Relaxed point defects in Ca2Sn2O5Cl2 (I4/mmm)

Each is one defect in a periodic cell, named by the atoms that it adds and removes. Nearby atoms may have rearranged, and its site needn't be the most stable one. Unless it was free, the lattice is the bulk crystal's, which may come from another functional.

Sn in place of one Ca atom (Ca17Cl18O45Sn19, charge +1, atomic moments summing to 0.8 μB), loosely relaxed in r2SCAN+rVV10:
99
Lattice="11.5494 0 0 0 11.5494 0 5.7747 5.7747 12.2502" pbc="T T T"
O -0.002 0.001 -0.001
O 0.003 3.903 -0.001
O 3.902 3.905 0.035
O 7.646 3.903 0.034
O 7.645 7.645 0.034
O 3.899 7.65 0.034
Sn 11.549 3.858 1.919
Sn 11.548 7.693 1.918
Sn 3.856 11.551 1.919
Sn 7.69 11.55 1.918
Sn 11.548 11.55 1.92
Sn 3.855 3.858 1.96
Sn 7.693 3.857 1.96
Sn 3.854 7.696 1.96
Sn 7.692 7.695 1.959
O 3.852 1.926 2.602
O 7.695 1.925 2.6
O 11.548 1.933 2.575
O 1.924 3.855 2.602
O 5.774 3.856 2.641
O 9.625 3.854 2.601
O 3.853 5.777 2.64
O 7.696 5.776 2.639
O 11.548 5.776 2.611
O 1.922 7.697 2.601
O 5.773 7.699 2.639
O 9.624 7.697 2.601
O 3.851 9.627 2.602
O 7.694 9.626 2.601
O 11.547 9.618 2.575
O 9.616 11.55 2.574
O 1.93 11.55 2.575
O 5.773 11.551 2.611
Ca 1.914 1.916 4.007
Ca 5.775 1.919 4.033
Ca 9.631 1.916 4.007
Ca 1.917 5.777 4.034
Ca 9.633 5.776 4.034
Ca 1.914 9.634 4.008
Ca 5.774 9.634 4.034
Ca 9.631 9.633 4.008
Ca 5.776 5.778 4.065
Cl 11.547 11.55 5.041
Cl 3.835 3.838 5.134
Cl 7.713 3.839 5.134
Cl 11.548 3.844 5.123
Cl 3.836 7.716 5.135
Cl 7.713 7.716 5.135
Cl 11.549 7.709 5.123
Cl 3.841 11.551 5.123
Cl 7.706 11.552 5.123
Cl 5.778 5.774 7.167
Cl 9.622 5.774 7.164
Cl 13.482 5.774 7.164
Cl 5.778 9.619 7.165
Cl 9.635 9.631 7.179
Cl 13.47 9.63 7.179
Cl 5.777 13.479 7.164
Cl 9.634 13.465 7.179
Cl 13.469 13.465 7.179
Ca 7.699 7.697 8.228
Ca 11.55 7.691 8.188
Ca 15.404 7.696 8.228
Ca 7.694 11.548 8.188
Ca 15.407 11.547 8.187
Ca 7.698 15.402 8.228
Ca 11.549 15.404 8.187
Ca 15.404 15.401 8.228
Sn 11.55 11.548 8.585
O 11.55 5.773 9.625
O 5.776 11.548 9.625
O 7.712 5.774 9.664
O 15.389 5.774 9.664
O 5.777 7.709 9.664
O 9.654 7.707 9.666
O 13.449 7.706 9.666
O 15.395 9.65 9.667
O 7.71 9.65 9.666
O 11.552 9.688 9.675
O 9.69 11.55 9.675
O 13.412 11.548 9.674
O 7.708 13.447 9.666
O 11.551 13.409 9.674
O 15.393 13.445 9.665
O 5.776 15.387 9.664
O 9.652 15.392 9.666
O 13.449 15.39 9.664
Sn 5.776 5.773 10.335
Sn 9.638 5.775 10.335
Sn 13.462 5.773 10.334
Sn 5.778 9.636 10.336
Sn 5.775 13.46 10.334
Sn 9.591 9.588 10.382
Sn 13.514 9.587 10.382
Sn 9.589 13.511 10.382
Sn 13.512 13.51 10.382
O 9.674 5.777 12.249
O 13.42 5.773 12.248
O 5.773 13.425 12.248
